Relaxed point defects in PbSi2Be2O7 (Pmn21)

Each is one defect in a periodic cell, named by the atoms that it adds and removes. Nearby atoms may have rearranged, and its site needn't be the most stable one. Unless it was free, the lattice is the bulk crystal's, which may come from another functional.

One O vacancy (Be20O69Pb10Si20), relaxed in r2SCAN:
119
Lattice="0 -4.8591 9.248 0 9.7181 4.624 -11.6245 0 13.872" pbc="T T T"
O -0.004 3.489 1.782
O -1.559 -1.039 3.91
O -1.563 3.798 3.902
Pb -0.018 1.489 4.835
O -4.249 1.115 6.223
O -2.592 3.106 6.195
O -0.001 8.357 6.424
O -1.572 0.729 6.572
O -1.557 5.595 6.575
Be -2.898 1.627 6.884
Si -1.468 4.023 6.95
Be -2.895 6.486 6.895
Si -1.485 8.897 6.949
Si -1.472 -0.843 6.951
O -1.543 -1.094 8.532
O -3.209 1.761 8.513
O -1.534 3.765 8.531
O -3.175 6.634 8.519
O -5.807 1.37 8.734
O -4.219 -0.732 8.849
O -4.196 4.136 8.868
Be -2.896 -1.624 9.185
Si -7.299 0.827 9.247
Be -2.883 3.24 9.195
Si -4.307 5.706 9.249
Be -2.882 8.111 9.196
Si -4.321 0.826 9.261
Pb -0.013 -3.346 9.451
Pb -0.001 1.493 9.467
O -2.607 -1.761 10.811
O -7.364 1.033 10.839
O -4.262 1.049 10.85
O -2.601 3.087 10.821
O -4.255 5.96 10.832
O -2.592 7.96 10.82
O -1.571 -4.113 11.175
O -1.588 0.731 11.177
O -1.58 5.579 11.186
Be -2.923 -3.233 11.499
Be -8.694 1.606 11.514
Be -2.925 1.611 11.512
Be -2.913 6.478 11.498
Si -1.49 -0.837 11.566
Si -1.484 4.009 11.575
Pb -5.836 3.292 11.831
Pb -5.801 8.169 11.769
Pb -5.92 -1.266 11.863
O -3.197 -3.081 13.131
O -8.414 1.781 13.121
O -3.241 1.763 13.138
O -3.207 6.615 13.13
O -1.557 3.766 13.156
O -5.805 6.235 13.356
O -4.25 -0.711 13.519
O -5.856 1.392 13.462
O -7.395 4.139 13.459
O -4.234 4.123 13.483
O -7.39 8.984 13.468
O -7.407 -0.668 13.611
Be -8.726 -1.596 13.833
Be -2.899 -1.6 13.811
Be -2.903 3.236 13.814
Be -8.733 3.253 13.77
Si -4.321 -3.987 13.888
Si -4.352 0.856 13.931
Si -7.297 5.7 13.869
Si -4.322 5.688 13.885
Si -7.388 0.914 14.124
O -9.043 -1.77 15.447
O -9.025 3.108 15.4
O -2.597 3.105 15.446
O -9.016 7.955 15.426
O -4.23 1.068 15.508
O -7.386 5.899 15.453
O -4.238 5.88 15.472
O -10.024 0.731 15.786
O -10.05 5.594 15.815
Be -8.705 1.636 16.031
Be -8.702 6.478 16.12
Si -10.14 -0.832 16.202
Si -10.14 4.02 16.179
Pb -5.734 -1.57 16.4
Pb -5.768 3.533 16.417
O -8.323 1.773 17.628
O -8.39 6.657 17.744
O -8.416 -3.1 17.754
O -10.059 -1.058 17.784
O -10.048 3.752 17.753
O -10.065 8.638 17.773
O -5.776 1.37 17.933
O -5.8 6.25 17.973
O -7.38 -0.73 18.074
O -7.381 4.163 18.11
O -4.225 4.154 18.137
Be -8.712 -1.612 18.426
Be -8.696 3.237 18.39
Si -7.258 0.839 18.45
Si -7.283 5.732 18.509
Pb -11.618 6.374 18.726
O -7.365 1.101 20.028
O -9.013 3.089 20.022
O -9.004 -1.769 20.056
O -7.355 5.968 20.091
O -11.617 -1.376 20.275
O -11.617 3.483 20.269
O -10.04 -4.135 20.424
O -10.03 0.727 20.385
O -10.026 5.579 20.408
Be -8.698 1.618 20.706
Be -8.707 6.482 20.747
Si -10.127 -0.837 20.792
Si -10.126 4.01 20.79
O -8.4 1.764 22.344
O -10.071 -1.046 22.379
O -10.057 3.773 22.374
Be -8.721 3.236 23.036
Pb -11.617 6.332 23.35
O -11.622 3.482 24.909
Si -10.134 4.013 25.439
